Relaxed surfaces of AgZnPSe4 (I-4)

Miller indices refer to the conventional cell with roughly a = 6.0 Å, c = 9.7 Å. A slab's termination, or an adsorbate's site, needn't be the most stable one. Unless it was free, the lattice is the bulk crystal's, which may come from another functional.

A (101) slab (3 Ag, 3 P, 12 Se and 3 Zn atoms), relaxed in r2SCAN+rVV10 with the first 7 atoms held:
21
Lattice="5.9853 0 0 -2.9927 5.721 0 0 0 28.0653" pbc="T T F"
Se -1.31 4.524 12.301
Ag 2.993 2.59 12.818
Se 4.445 0.535 13.532
P 0 4.668 14.094
Se 1.31 3.004 14.777
Zn 0 1.025 15.369
Se -1.452 4.886 15.764
Se 1.925 1.765 7.094
Ag 0.262 0.226 8.295
Se -1.524 3.659 8.383
P 2.978 2.08 8.929
Se 4.265 0.464 9.83
Zn 0.007 4.15 10.177
Se 1.56 2.351 10.664
Se 4.748 1.277 17.518
Ag -0.081 5.159 17.939
Se 1.494 3.074 18.405
P 0.117 1.518 19.249
Zn 3.392 3.436 19.752
Se -1.575 5.596 20.044
Se 4.869 2.028 20.994

A (100) slab (4 Ag, 4 P, 16 Se and 4 Zn atoms), relaxed in r2SCAN+rVV10:
28
Lattice="5.9853 0 0 0 9.7516 0 0 0 26.283" pbc="T T F"
Se 4.749 6.122 7.082
Se 1.073 8.713 7.413
P 5.806 7.287 8.527
Ag 3.213 5.252 8.936
Zn 2.577 9.185 9.184
Se 1.207 6.307 10.038
Se 1.685 1.483 10.105
Se 4.481 8.194 10.136
Se 4.466 3.476 10.321
Ag 0.046 0.042 11.499
Zn 0.013 4.882 11.612
P 2.997 2.454 11.652
Se 4.278 1.301 13.034
Se 1.585 3.567 12.951
Se 4.7 6.177 13.249
Se 1.408 8.443 13.331
P 5.981 7.33 14.631
Zn 2.98 0.006 14.671
Ag 2.946 4.918 14.784
Se 4.512 8.352 15.962
Se 4.497 3.318 16.147
Se 1.785 1.431 16.245
Se 1.307 6.359 16.178
Zn 0.416 4.309 17.099
Ag 5.765 0.376 17.347
P 3.171 2.412 17.756
Se 1.919 3.837 18.87
Se 4.229 1.246 19.201

A (101) slab (6 Ag, 6 P, 24 Se and 6 Zn atoms), relaxed in r2SCAN+rVV10 with the first 18 atoms held:
42
Lattice="5.9853 0 0 0 11.442 0 0 0 29.7033" pbc="T T F"
Se 4.676 4.524 12.301
Se 1.683 10.245 12.301
Ag 2.993 2.59 12.818
Ag 0 8.311 12.818
Se 4.445 0.535 13.532
Se 1.452 6.256 13.532
P 0 4.668 14.094
P 2.993 10.389 14.094
Se 1.31 3.004 14.777
Se 4.302 8.725 14.777
Zn 0 1.025 15.369
Zn 2.993 6.746 15.369
Se 4.533 4.886 15.764
Se 1.54 10.607 15.764
Se 4.676 1.393 17.402
Se 1.683 7.114 17.402
Ag 0 5.18 17.919
Ag 2.993 10.901 17.919
Se 4.924 7.677 7.086
Se 4.468 3.671 8.256
Ag 3.344 5.997 8.269
Se 1.484 9.624 8.393
P 2.963 2.031 8.787
P 0.013 7.974 8.908
Ag 0.65 0.396 9.372
Se 1.303 6.331 9.747
Se 4.209 0.646 10.081
Zn 5.918 4.325 10.067
Zn 3.071 9.969 10.194
Se 1.614 2.628 10.57
Se 4.577 8.141 10.647
Se 4.654 8.83 18.202
Se 1.497 3.079 18.281
P 3.185 7.387 18.998
P 0.049 1.614 19.158
Zn 3.341 3.545 19.659
Se 4.365 5.697 19.907
Se 1.194 11.289 19.886
Zn 5.221 9.919 20.253
Se 2.092 8.253 20.8
Se 4.812 2.149 20.911
Se 3.888 9.138 22.028

A (301) slab (6 Ag, 6 P, 24 Se and 6 Zn atoms), relaxed in r2SCAN+rVV10 with the first 16 atoms held:
42
Lattice="5.9853 0 0 -2.9927 14.9304 0 0 0 27.3041" pbc="T T F"
Se -1.54 13.243 11.674
Se 4.302 1.059 12.001
Se 1.54 3.165 12.286
Ag 0 9.554 12.256
P 2.993 11.942 12.745
Se 4.676 5.818 13.064
Zn 0 14.331 13.233
Se 1.452 7.867 13.629
Se -1.683 10.612 13.955
Ag 2.993 4.177 14.211
Se 1.54 12.718 14.24
P 0 6.565 14.699
Se 1.683 0.441 15.018
Zn 2.993 8.954 15.188
Se 4.445 2.49 15.584
Se 1.31 5.236 15.91
Se -1.243 6.928 7.07
Se 1.083 9.379 7.894
Ag 3.226 5.673 8.708
P -0.164 7.759 8.713
Se 1.935 1.513 9.042
Se 4.478 3.673 9.71
Zn 2.591 9.459 9.707
Se 1.221 6.496 9.998
Se -1.481 8.351 10.467
Ag 0.292 0.376 10.6
P 2.972 2.365 10.722
Se 1.672 11.23 11.088
Zn 0.017 4.769 11.25
Se -1.457 7.31 16.21
Ag 3.02 13.7 16.185
P 3.039 1.136 16.674
Zn 0.369 3.196 16.716
Se 1.801 9.991 17.064
Se -1.486 11.877 17.354
Ag -0.205 8.747 17.932
Se 1.364 14.756 17.912
Se 1.796 2.082 18.227
Zn 0.439 12.59 18.474
P 3.184 10.65 18.739
Se -1.731 9.23 19.925
Se 1.93 11.805 20.13

A (211) slab (4 Ag, 4 P, 16 Se and 4 Zn atoms), relaxed in r2SCAN+rVV10 with the first 11 atoms held:
28
Lattice="6.4564 0 0 -1.8664 10.481 0 0 0 24.3022" pbc="T T F"
Se 3.402 5.077 10.487
Ag 0.908 5.848 10.649
Se 2.749 1.171 10.787
Se 0.495 8.272 11.541
Zn 4.59 8.772 11.94
Se -0.24 4.239 12.362
P 4.136 4.993 12.585
Se 6.176 0.444 13.068
Ag 3.682 1.215 13.23
Se 3.656 7.019 13.369
Se 3.269 3.639 14.122
Se 2.43 3.626 7.327
Se 0.531 9.529 7.952
Se 5.657 2.405 8.143
P 0.506 4.157 8.06
Se -0.135 6.141 8.207
Ag 0.503 0.473 9.179
Zn 3.647 2.933 9.427
Se 3.493 8.966 9.751
P 1.359 9.599 9.927
Zn 0.891 4.269 14.627
P 0.342 0.392 15.199
Se 2.578 0.046 15.39
Ag -1.188 7.242 15.407
Zn 1.623 8.297 15.494
Se -0.029 2.374 16.048
Se 0.933 6.15 16.178
Se 3.876 9.289 16.393
